Relaxed surfaces of CsSi (I41/acd)

Miller indices refer to the conventional cell with roughly a = 11.5 Å, c = 18.5 Å. A slab's termination, or an adsorbate's site, needn't be the most stable one. Unless it was free, the lattice is the bulk crystal's, which may come from another functional.

A (001) slab (32 Cs and 32 Si atoms), relaxed in r2SCAN with the first 36 atoms held:
64
Lattice="11.415 0 0 0 11.415 0 0 0 34.9512" pbc="T T F"
Cs 4.098 0 12.833
Cs 9.805 0 12.833
Cs 1.61 5.707 12.833
Cs 7.317 5.707 12.833
Si 6.734 2.21 14.305
Si 4.681 3.497 14.305
Si 10.388 7.918 14.305
Si 1.027 9.205 14.305
Cs 1.374 1.48 15.154
Cs 10.041 4.227 15.154
Cs 4.334 7.188 15.154
Cs 7.081 9.935 15.154
Si 5.064 1.827 16.003
Si 6.351 3.88 16.003
Si 0.643 7.535 16.003
Si 10.772 9.588 16.003
Cs 8.561 1.244 17.476
Cs 2.854 4.464 17.476
Cs 8.561 6.951 17.476
Cs 2.854 10.171 17.476
Si 0.643 1.827 18.948
Si 10.772 3.88 18.948
Si 5.064 7.535 18.948
Si 6.351 9.588 18.948
Cs 4.334 1.48 19.797
Cs 7.081 4.227 19.797
Cs 1.374 7.188 19.797
Cs 10.041 9.935 19.797
Si 10.388 2.21 20.646
Si 1.027 3.497 20.646
Si 6.734 7.918 20.646
Si 4.681 9.205 20.646
Cs 1.61 0 22.118
Cs 7.317 0 22.118
Cs 4.098 5.707 22.118
Cs 9.805 5.707 22.118
Cs 8.915 5.008 8.034
Cs 8.208 10.716 8.034
Cs 2.272 0.821 8.804
Cs 3.436 6.528 8.804
Si 10.43 2.14 9.589
Si 0.548 4.031 9.571
Si 6.692 7.848 9.589
Si 5.159 9.738 9.571
Cs 6.802 2.095 10.813
Cs 10.321 7.803 10.813
Si 10.143 3.923 11.185
Si 6.98 9.63 11.185
Si 0.608 2.456 11.401
Si 5.099 8.164 11.401
Si 6.316 3.251 23.551
Si 10.807 8.958 23.551
Si 4.435 1.785 23.766
Si 1.272 7.492 23.766
Cs 1.094 3.612 24.139
Cs 4.613 9.32 24.139
Si 6.256 1.677 25.381
Si 4.723 3.567 25.362
Si 10.867 7.384 25.381
Si 0.985 9.275 25.362
Cs 7.979 4.887 26.147
Cs 9.143 10.594 26.147
Cs 3.207 0.699 26.918
Cs 2.5 6.406 26.918

A (001) slab (32 Cs and 32 Si atoms), relaxed in r2SCAN with the first 32 atoms held:
64
Lattice="11.415 0 0 0 11.415 0 0 0 33.4787" pbc="T T F"
Si 0.643 1.827 12.833
Si 10.772 3.88 12.833
Si 5.064 7.535 12.833
Si 6.351 9.588 12.833
Cs 4.334 1.48 13.682
Cs 7.081 4.227 13.682
Cs 1.374 7.188 13.682
Cs 10.041 9.935 13.682
Si 10.388 2.21 14.531
Si 1.027 3.497 14.531
Si 6.734 7.918 14.531
Si 4.681 9.205 14.531
Cs 1.61 0 16.003
Cs 7.317 0 16.003
Cs 4.098 5.707 16.003
Cs 9.805 5.707 16.003
Si 4.681 2.21 17.476
Si 6.734 3.497 17.476
Si 1.027 7.918 17.476
Si 10.388 9.205 17.476
Cs 10.041 1.48 18.324
Cs 1.374 4.227 18.324
Cs 7.081 7.188 18.324
Cs 4.334 9.935 18.324
Si 6.351 1.827 19.173
Si 5.064 3.88 19.173
Si 10.772 7.535 19.173
Si 0.643 9.588 19.173
Cs 2.854 1.244 20.646
Cs 8.561 4.464 20.646
Cs 2.854 6.951 20.646
Cs 8.561 10.171 20.646
Si 6.785 2.417 8.23
Si 4.63 3.291 8.23
Si 10.338 8.124 8.23
Si 1.077 8.998 8.23
Cs 1.623 1.128 8.443
Cs 9.791 4.58 8.443
Cs 4.084 6.835 8.443
Cs 7.331 10.287 8.443
Si 5.116 1.831 10.055
Si 6.299 3.877 10.055
Si 0.591 7.538 10.055
Si 10.824 9.584 10.055
Cs 8.725 1.26 11.245
Cs 2.69 4.447 11.245
Cs 8.397 6.968 11.245
Cs 3.018 10.155 11.245
Si 10.751 1.838 22.239
Si 0.664 3.869 22.239
Si 6.371 7.546 22.239
Si 5.044 9.577 22.239
Cs 7.023 1.406 22.811
Cs 4.392 4.302 22.811
Cs 10.099 7.113 22.811
Cs 1.316 10.009 22.811
Si 1.016 2.178 23.935
Si 10.399 3.53 23.935
Si 4.691 7.885 23.935
Si 6.724 9.237 23.935
Cs 9.757 0.468 25.741
Cs 1.658 5.24 25.741
Cs 7.366 6.175 25.741
Cs 4.049 10.947 25.741

A (112) slab (32 Cs and 32 Si atoms), relaxed in r2SCAN with the first 20 atoms held:
64
Lattice="12.3034 0 0 0 16.1432 0 0 0 28.5636" pbc="T T F"
Cs 1.901 6.933 12.095
Cs 8.053 9.21 12.095
Si 5.589 6.325 12.684
Si 11.741 9.819 12.684
Cs 10.502 6.054 12.816
Cs 4.35 10.09 12.816
Cs 6.898 2.898 13.423
Cs 0.747 13.246 13.423
Cs 3.076 0.075 14.282
Cs 3.076 3.961 14.282
Cs 9.228 12.183 14.282
Cs 9.228 16.068 14.282
Cs 11.557 2.898 15.141
Cs 5.405 13.246 15.141
Cs 7.953 6.054 15.748
Cs 1.801 10.09 15.748
Si 0.562 6.325 15.88
Si 6.714 9.819 15.88
Cs 4.251 6.933 16.469
Cs 10.402 9.21 16.469
Cs 2.291 5.144 8.717
Cs 8.45 10.993 8.714
Cs 10.283 5.172 9.127
Cs 4.134 10.971 9.128
Cs 7.356 2.116 9.543
Cs 1.206 14.024 9.544
Si 11.887 1.786 9.682
Si 5.736 14.355 9.681
Cs 3.339 1.206 10.311
Cs 9.492 14.936 10.306
Si 5.277 7.168 10.429
Si 11.428 8.976 10.428
Si 4.999 4.803 10.907
Si 11.153 11.341 10.907
Si 7.187 5.781 10.955
Si 1.036 10.362 10.956
Si 0.35 3.245 11.47
Si 6.503 12.896 11.467
Si 10.446 2.29 11.578
Si 4.296 13.852 11.579
Si 0.057 0.869 11.884
Si 6.212 15.271 11.883
Si 6.092 0.872 16.681
Si 12.247 15.274 16.68
Si 8.008 2.291 16.985
Si 1.858 13.853 16.985
Si 5.8 3.247 17.096
Si 11.953 12.899 17.094
Si 11.267 5.781 17.608
Si 5.117 10.362 17.609
Si 1.151 4.802 17.657
Si 7.305 11.34 17.657
Si 0.875 7.167 18.135
Si 7.026 8.975 18.135
Cs 2.811 1.207 18.257
Cs 8.964 14.937 18.252
Si 6.567 1.788 18.882
Si 0.417 14.357 18.882
Cs 11.097 2.119 19.019
Cs 4.948 14.027 19.02
Cs 8.17 5.172 19.436
Cs 2.02 10.971 19.437
Cs 3.854 5.15 19.85
Cs 10.012 10.999 19.847

A (100) slab (32 Cs and 32 Si atoms), relaxed in r2SCAN with the first 24 atoms held:
64
Lattice="11.415 0 0 0 18.5712 0 0 0 26.551" pbc="T T F"
Si 1.827 1.473 11.687
Si 9.588 7.813 11.687
Si 3.88 10.758 11.687
Si 7.535 17.099 11.687
Si 3.497 3.17 12.07
Si 7.918 6.115 12.07
Si 2.21 12.456 12.07
Si 9.205 15.401 12.07
Cs 7.188 2.321 12.417
Cs 4.227 6.964 12.417
Cs 9.935 11.607 12.417
Cs 1.48 16.25 12.417
Cs 0 4.643 12.654
Cs 5.707 13.928 12.654
Cs 4.464 0 13.897
Cs 10.171 0 13.897
Cs 1.244 9.286 13.897
Cs 6.951 9.286 13.897
Cs 5.707 4.643 15.141
Cs 0 13.928 15.141
Cs 1.48 2.321 15.378
Cs 9.935 6.964 15.378
Cs 4.227 11.607 15.378
Cs 7.188 16.25 15.378
Cs 6.974 0.02 8.525
Cs 4.441 9.266 8.525
Cs 10.148 9.306 8.525
Cs 1.267 18.551 8.525
Cs 5.707 4.643 9.415
Cs 0 13.928 9.415
Cs 10.137 2.608 9.709
Cs 1.278 6.677 9.709
Cs 6.986 11.894 9.709
Cs 4.429 15.963 9.709
Si 2.279 3.135 9.964
Si 9.136 6.151 9.964
Si 3.429 12.42 9.964
Si 7.986 15.436 9.964
Si 3.906 1.424 10.412
Si 7.509 7.861 10.412
Si 1.802 10.71 10.412
Si 9.613 17.147 10.412
Si 9.392 3.17 15.399
Si 2.023 6.116 15.399
Si 7.73 12.456 15.399
Si 3.685 15.401 15.399
Si 7.599 1.666 15.897
Si 3.816 7.62 15.897
Si 9.523 10.952 15.897
Si 1.892 16.905 15.897
Si 9.582 1.567 17.239
Si 1.833 7.719 17.239
Si 7.54 10.853 17.239
Si 3.875 17.004 17.239
Si 8.143 3.5 17.402
Si 3.272 5.785 17.402
Si 8.98 12.786 17.402
Si 2.435 15.071 17.402
Cs 0 4.643 18.423
Cs 5.707 13.928 18.423
Cs 5.706 1.325 18.796
Cs 5.709 7.961 18.796
Cs 0.001 10.611 18.796
Cs -0.001 17.246 18.796

A (110) slab (32 Cs and 32 Si atoms), relaxed in r2SCAN with the first 30 atoms held:
64
Lattice="12.3034 0 0 -1.7127 12.1836 0 0 0 32.6737" pbc="T T F"
Si 6.186 2.285 13.138
Si 10.556 9.899 13.138
Cs 9.546 3.905 13.439
Cs 7.196 8.279 13.439
Si 5.858 4.494 14.048
Si 10.885 7.69 14.048
Cs 0.945 4.626 14.319
Cs 3.494 7.558 14.319
Si 4.308 2.712 14.59
Si 0.131 9.472 14.59
Cs 0.747 0.859 15.199
Cs 3.692 11.325 15.199
Si 6.542 2.693 15.5
Si 10.2 9.49 15.5
Cs 9.228 0 16.262
Cs 8.371 6.092 16.412
Si 11.057 3.398 17.174
Si 5.686 8.785 17.174
Cs 4.549 5.233 17.475
Cs -0.11 6.951 17.475
Si 0.987 3.38 18.084
Si 3.452 8.803 18.084
Cs 4.35 1.466 18.355
Cs 0.089 10.717 18.355
Si 11.741 1.598 18.626
Si 5.001 10.586 18.626
Cs 8.053 2.187 19.234
Cs 8.69 9.997 19.234
Si 11.412 3.807 19.536
Si 5.33 8.376 19.536
Cs 2.22 6.092 7.94
Cs 6.703 0.339 9.21
Si 0.536 2.923 9.203
Si 3.903 9.261 9.203
Cs 10.039 11.845 9.21
Si 10.525 2.922 9.908
Si 6.217 9.262 9.908
Cs 7.08 4.612 10.339
Cs 9.662 7.572 10.339
Si -0.274 4.676 10.637
Si 4.713 7.508 10.637
Cs 3.328 3.975 11.334
Cs 1.111 8.209 11.334
Si -0.023 2.44 11.518
Si 4.462 9.744 11.518
Cs 3.076 0 11.967
Cs 9.228 0 12.251
Cs 8.371 6.092 20.422
Cs 2.22 6.092 20.707
Si 5.318 3.652 21.156
Si -0.879 8.532 21.156
Cs 1.967 2.117 21.339
Cs 2.472 10.067 21.339
Si 5.569 1.416 22.037
Si -1.13 10.768 22.037
Cs 10.519 1.48 22.335
Cs 6.224 10.704 22.335
Si 7.073 3.17 22.766
Si 9.669 9.014 22.766
Si 4.76 3.169 23.471
Cs 10.895 5.753 23.464
Cs 5.847 6.431 23.464
Si -0.321 9.015 23.471
Cs 3.076 0 24.734
